Relaxed surfaces of AgGa7Ti4Al4 (P4/mmm)

Miller indices refer to the conventional cell with roughly a = 7.9 Å, c = 3.9 Å. A slab's termination, or an adsorbate's site, needn't be the most stable one. Unless it was free, the lattice is the bulk crystal's, which may come from another functional.

A (221) slab (5 Ag, 20 Al, 35 Ga and 20 Ti atoms), relaxed in r2SCAN:
80
Lattice="11.1309 0 0 5.4366 9.7129 0 0 0 24.0223" pbc="T T F"
Ga 0.154 0.09 7.184
Ga 2.945 0.087 7.222
Ga 5.73 0.121 7.231
Ga 8.492 0.094 7.2
Ga 1.514 2.528 7.222
Ga 2.904 4.941 7.231
Ga 4.23 7.364 7.2
Al 7.102 2.527 7.314
Al 11.213 4.934 7.264
Al 5.674 4.962 7.314
Ag 8.462 4.961 7.319
Al 9.782 7.375 7.264
Ti 4.235 2.483 7.505
Ti 9.942 2.396 7.634
Ti 12.617 7.397 7.64
Ti 6.947 7.505 7.634
Ti 1.486 0.871 9.71
Al 4.341 0.918 9.716
Ga 9.909 0.887 9.732
Al 2.921 3.339 9.716
Ga 11.301 3.34 9.693
Ag 5.721 3.354 9.704
Al 8.442 3.352 9.665
Al 7.048 5.729 9.665
Ga 12.637 5.7 9.654
Ga 5.614 8.213 9.732
Ga 8.434 8.23 9.693
Ga 11.146 8.243 9.654
Ga 13.995 8.205 9.691
Ti 7.185 0.821 9.826
Ti 9.885 5.795 9.847
Ti 4.226 5.868 9.826
Ti 15.319 8.981 11.933
Ag 2.976 1.745 12.011
Ga 8.541 1.745 12.011
Al 11.355 1.727 12.038
Al 5.728 1.763 11.985
Al 4.336 4.137 11.985
Ga 9.913 4.149 11.974
Ti 12.629 4.266 12.011
Ga 5.694 6.601 12.011
Ga 8.462 6.624 11.974
Ga 11.26 6.601 12.011
Ga 14.057 6.578 12.048
Ti 9.891 8.936 12.011
Al 7.053 9.065 12.038
Ga 12.606 9.053 12.048
Ti 7.2 4.221 12.089
Ti 9.898 2.668 14.197
Ti 7.163 7.334 14.197
Ti 12.634 7.407 14.176
Ag 0.231 0.135 14.318
Ga 5.781 0.149 14.33
Al 3.031 0.15 14.306
Al 1.611 2.572 14.306
Ti 4.465 2.618 14.312
Ga 7.174 2.602 14.29
Ga 2.954 4.972 14.33
Ga 5.775 4.989 14.29
Ga 8.525 4.998 14.331
Al 8.641 0.137 14.357
Ga 11.373 4.959 14.368
Al 4.34 7.474 14.357
Ga 9.883 7.502 14.368
Ti 7.141 1.093 16.388
Ti 4.442 5.697 16.388
Ti 9.902 5.805 16.382
Ti 1.717 1.006 16.517
Al 9.981 0.962 16.708
Al 5.715 8.24 16.708
Ag 14.057 8.241 16.703
Ga 4.438 0.962 16.8
Ga 3.007 3.403 16.8
Ga 5.798 3.399 16.838
Ga 8.591 3.395 16.822
Ga 11.353 3.368 16.791
Ga 7.158 5.838 16.822
Al 12.738 5.828 16.758
Ga 8.484 8.262 16.791
Al 11.307 8.268 16.758

A (211) slab (4 Ag, 16 Al, 28 Ga and 16 Ti atoms), relaxed in r2SCAN with the first 24 atoms held:
64
Lattice="8.8606 0 0 -3.4148 10.5941 0 0 0 24.6572" pbc="T T F"
Ti 1.871 7.877 10.568
Ti 3.579 2.448 10.684
Al 2.834 5.197 10.666
Ga 1.15 10.502 10.674
Ga 1.869 0.467 11.311
Ga 1.016 3.161 11.272
Ga 0.162 5.764 11.311
Ga -0.692 8.368 11.351
Ga 8.034 1.026 11.948
Ti 5.606 9.081 11.939
Al 6.351 6.331 11.957
Ti 7.313 3.652 12.055
Ga 5.446 1.62 12.624
Al 4.592 4.293 12.602
Ag 3.738 6.917 12.624
Al 2.885 9.541 12.646
Ti 0.164 10.183 13.194
Ga 2.858 2.214 13.301
Ti 1.871 4.754 13.31
Al 1.126 7.503 13.292
Ga 0.162 2.773 13.938
Ga -0.692 5.466 13.898
Ga -1.546 8.07 13.938
Ga 1.016 0.079 13.977
Ag 7.107 2.191 7.364
Ga 5.325 7.492 7.401
Al 4.493 10.173 7.363
Al 6.168 4.979 7.482
Ga 2.754 8.139 7.749
Al 4.494 2.861 7.864
Ti 3.545 5.54 8.143
Ti 5.338 0.124 8.232
Ga 2.717 0.794 8.444
Ga 1.862 3.419 8.463
Ga 0.987 6.092 8.512
Ga 0.138 8.735 8.463
Ga -2.423 9.316 8.995
Al -0.733 4.042 9.083
Ti 0.191 1.348 9.446
Ti -1.504 6.764 9.397
Al 6.309 2.035 9.951
Ag 5.453 4.582 10.037
Al 4.597 7.268 10.013
Ga 3.785 9.847 9.963
Ti 7.274 0.796 14.454
Ga 6.375 3.374 14.553
Ti 5.589 5.963 14.578
Al 4.673 8.657 14.556
Al 4.574 1.22 15.409
Ga 3.679 3.957 15.422
Al 2.866 6.578 15.372
Ag 1.989 9.223 15.397
Ti 1.852 1.877 15.727
Ti 0.124 7.067 15.777
Al -0.593 9.804 16.066
Ga 1.108 4.537 16.154
Ga -2.292 7.778 16.716
Ga -3.176 10.448 16.726
Ga -0.599 2.482 16.761
Ga -1.468 5.135 16.762
Ti 5.677 3.141 16.999
Ti 4.033 8.359 17.105
Al 6.495 0.444 17.236
Ga 4.745 5.742 17.329

A (111) slab (4 Ag, 16 Al, 28 Ga and 16 Ti atoms), relaxed in r2SCAN with the first 24 atoms held:
64
Lattice="8.8606 0 0 1.7074 8.6946 0 0 0 26.784" pbc="T T F"
Ga 2.858 0.474 11.445
Ga 1.016 2.713 11.445
Al 8.058 4.837 11.407
Al 6.3 6.975 11.407
Ga 0.162 0.133 12.221
Ti 7.313 2.211 12.221
Ag 5.446 4.48 12.221
Ti 3.579 6.75 12.221
Al 4.592 1.986 13.034
Al 2.834 4.123 13.034
Ga 9.876 6.248 12.997
Ga 8.034 8.487 12.997
Ti 1.871 1.54 13.75
Ga 9.022 3.778 13.821
Ga 5.446 8.125 13.821
Ti 7.313 6.017 13.891
Ga 8.169 1.308 14.645
Al 6.351 3.433 14.607
Al 4.592 5.57 14.607
Ga 2.858 7.764 14.645
Ti 5.606 0.806 15.421
Ag 3.738 3.076 15.421
Ti 1.871 5.345 15.421
Ga 9.022 7.423 15.421
Ga 7.147 2.219 7.355
Ga 3.555 6.586 7.355
Ti 5.29 4.352 7.587
Ti 0.094 0.077 7.693
Ga 4.536 1.836 8.018
Ga 2.676 4.098 8.018
Al 9.731 6.199 8.074
Al 7.958 8.354 8.074
Ga 1.959 1.612 8.749
Ag 7.192 5.917 8.922
Ti 9.037 3.626 9.091
Ti 5.299 8.169 9.091
Ga 8.028 1.21 9.803
Al 6.31 3.37 9.823
Al 4.523 5.542 9.823
Ga 2.735 7.645 9.803
Ga 5.441 0.84 10.567
Ti 3.585 2.949 10.599
Ga 1.873 5.177 10.567
Ti 9.031 7.43 10.739
Al 2.9 0.6 16.248
Al 1.148 2.73 16.248
Ga 8.153 4.908 16.196
Ga 6.387 7.054 16.196
Ti 0.145 0.119 16.942
Ga 7.267 2.372 16.983
Ga 3.728 6.674 16.983
Ti 5.574 4.586 17.062
Al 4.639 2.014 17.996
Al 2.87 4.164 17.996
Ga 10.045 6.353 18.118
Ga 8.169 8.632 18.118
Ti 8.988 3.955 18.43
Ti 5.613 8.058 18.43
Ag 2.04 1.678 18.746
Ga 7.407 6.094 18.892
Al 8.321 1.494 19.327
Al 3.07 7.877 19.327
Ga 6.563 3.505 19.385
Ga 4.704 5.765 19.385

A (221) slab (4 Ag, 16 Al, 28 Ga and 16 Ti atoms), relaxed in RPBE:
64
Lattice="11.3419 0 0 5.56 9.8856 0 0 0 21.8664" pbc="T T F"
Ga 0.124 0.072 7.181
Ga 2.967 0.065 7.192
Ga 5.809 0.106 7.188
Ga 8.613 0.089 7.178
Ga 1.512 2.554 7.192
Ga 2.94 5.011 7.188
Ga 4.299 7.463 7.178
Al 7.205 2.559 7.323
Al 5.763 5.025 7.323
Ag 8.597 5.028 7.287
Al 11.392 5.014 7.253
Al 9.955 7.472 7.253
Ti 4.282 2.505 7.481
Ti 10.104 2.428 7.634
Ti 12.838 7.509 7.616
Ti 7.069 7.616 7.634
Al 4.397 0.931 9.738
Al 2.967 3.376 9.738
Ag 5.795 3.389 9.714
Al 8.582 3.396 9.7
Ga 11.49 3.378 9.72
Al 7.167 5.815 9.7
Ga 12.866 5.799 9.673
Ga 14.238 8.328 9.727
Ga 8.577 8.359 9.72
Ga 11.361 8.371 9.673
Ti 1.477 0.864 9.799
Ga 10.055 0.886 9.765
Ga 5.702 8.33 9.765
Ti 7.288 0.831 9.917
Ti 4.297 5.945 9.917
Ti 10.066 5.887 9.906
Ti 12.838 4.306 11.95
Ti 10.047 9.078 11.95
Ti 15.619 9.135 11.96
Al 5.816 1.761 12.128
Ga 8.636 1.759 12.146
Al 4.386 4.206 12.128
Ti 7.306 4.273 12.067
Ga 10.07 4.251 12.101
Ga 5.767 6.664 12.146
Ga 8.642 6.693 12.101
Ga 11.447 6.695 12.14
Ag 2.989 1.748 12.153
Al 11.544 1.741 12.166
Ga 14.324 6.652 12.193
Al 7.177 9.208 12.166
Ga 12.82 9.224 12.193
Ti 10.022 2.709 14.233
Ti 7.274 7.407 14.233
Ti 12.848 7.514 14.251
Ti 4.501 2.633 14.385
Al 3.021 0.112 14.543
Al 1.578 2.578 14.543
Ag 0.187 0.109 14.579
Al 8.733 0.124 14.613
Al 4.389 7.551 14.613
Ga 5.843 0.126 14.678
Ga 7.272 2.583 14.675
Ga 2.974 5.031 14.678
Ga 11.513 5.049 14.688
Ga 5.816 5.072 14.675
Ga 8.66 5.065 14.685
Ga 10.044 7.56 14.688

A (221) slab with H added as an adsorbate (4 Ag, 16 Al, 28 Ga, 1 H and 16 Ti atoms), relaxed in RPBE with the first 32 atoms held:
65
Lattice="11.3419 0 0 5.56 9.8856 0 0 0 21.8664" pbc="T T F"
Ga 0.124 0.072 5.931
Ga 2.967 0.065 5.942
Ga 5.809 0.106 5.938
Ga 8.613 0.089 5.928
Ga 1.512 2.554 5.942
Ga 2.94 5.011 5.938
Ga 4.299 7.463 5.928
Ag 8.597 5.028 6.037
Al 11.392 5.014 6.003
Al 9.955 7.472 6.003
Al 7.205 2.559 6.073
Al 5.763 5.025 6.073
Ti 4.282 2.505 6.231
Ti 10.104 2.428 6.384
Ti 12.838 7.509 6.366
Ti 7.069 7.616 6.384
Ga 12.866 5.799 8.423
Ga 11.361 8.371 8.423
Ti 1.477 0.864 8.549
Al 4.397 0.931 8.488
Ga 10.055 0.886 8.515
Al 2.967 3.376 8.488
Ag 5.795 3.389 8.464
Al 8.582 3.396 8.45
Ga 11.49 3.378 8.47
Al 7.167 5.815 8.45
Ga 5.702 8.33 8.515
Ga 14.238 8.328 8.477
Ga 8.577 8.359 8.47
Ti 7.288 0.831 8.667
Ti 4.297 5.945 8.667
Ti 10.066 5.887 8.656
Ti 12.833 4.303 10.701
Ti 10.042 9.076 10.701
Ti 15.614 9.132 10.738
Ti 7.304 4.272 10.82
Ag 2.984 1.745 10.894
Al 11.542 1.744 10.908
Al 5.812 1.76 10.875
Ga 8.633 1.783 10.87
Al 4.383 4.203 10.875
Ga 10.069 4.253 10.851
Ga 14.323 6.646 10.946
Ga 5.786 6.651 10.87
Ga 8.643 6.691 10.851
Ga 11.461 6.703 10.891
Al 7.178 9.205 10.908
Ga 12.814 9.226 10.946
Ti 10.019 2.714 12.986
Ti 7.277 7.402 12.986
Ti 12.875 7.531 13.041
Ti 4.5 2.632 13.132
Ag 0.17 0.099 13.319
Al 3.008 0.112 13.289
Al 8.739 0.182 13.285
Al 1.573 2.567 13.289
Al 4.443 7.528 13.285
Ga 5.811 0.145 13.432
Ga 7.264 2.594 13.435
Ga 2.975 4.993 13.432
Ga 5.822 5.06 13.435
Ga 8.667 5.069 13.442
Ga 11.523 5.056 13.442
Ga 10.055 7.565 13.442
H 14.223 8.319 14.143

A (221) slab with H added as an adsorbate (4 Ag, 16 Al, 28 Ga, 1 H and 16 Ti atoms), relaxed in RPBE with the first 32 atoms held:
65
Lattice="11.3419 0 0 5.56 9.8856 0 0 0 21.8664" pbc="T T F"
Ga 0.124 0.072 5.931
Ga 2.967 0.065 5.942
Ga 5.809 0.106 5.938
Ga 8.613 0.089 5.928
Ga 1.512 2.554 5.942
Ga 2.94 5.011 5.938
Ga 4.299 7.463 5.928
Ag 8.597 5.028 6.037
Al 11.392 5.014 6.003
Al 9.955 7.472 6.003
Al 7.205 2.559 6.073
Al 5.763 5.025 6.073
Ti 4.282 2.505 6.231
Ti 10.104 2.428 6.384
Ti 12.838 7.509 6.366
Ti 7.069 7.616 6.384
Ga 12.866 5.799 8.423
Ga 11.361 8.371 8.423
Ti 1.477 0.864 8.549
Al 4.397 0.931 8.488
Ga 10.055 0.886 8.515
Al 2.967 3.376 8.488
Ag 5.795 3.389 8.464
Al 8.582 3.396 8.45
Ga 11.49 3.378 8.47
Al 7.167 5.815 8.45
Ga 5.702 8.33 8.515
Ga 14.238 8.328 8.477
Ga 8.577 8.359 8.47
Ti 7.288 0.831 8.667
Ti 4.297 5.945 8.667
Ti 10.066 5.887 8.656
Ti 12.837 4.299 10.707
Ti 10.051 9.074 10.698
Ti 15.61 9.129 10.718
Ti 7.312 4.266 10.814
Ag 2.996 1.746 10.891
Al 11.544 1.746 10.895
Al 5.823 1.757 10.869
Ga 8.643 1.76 10.891
Al 4.393 4.203 10.874
Ga 10.071 4.257 10.852
Ga 14.296 6.645 10.901
Ga 5.76 6.659 10.911
Ga 8.617 6.706 10.853
Ga 11.441 6.693 10.901
Al 7.18 9.211 10.925
Ga 12.817 9.225 10.941
Ti 10.036 2.71 12.982
Ti 7.251 7.415 13.034
Ti 12.873 7.512 13.005
Ti 4.519 2.625 13.127
Al 3.068 0.123 13.281
Al 8.743 0.125 13.346
Ag 0.218 0.207 13.332
Al 1.61 2.598 13.291
Al 4.35 7.514 13.284
Ga 5.87 0.123 13.444
Ga 7.287 2.577 13.421
Ga 2.999 5.018 13.445
Ga 5.838 5.025 13.399
Ga 8.668 5.067 13.43
Ga 10.042 7.559 13.45
Ga 11.524 5.054 13.455
H 5.831 8.138 14.147
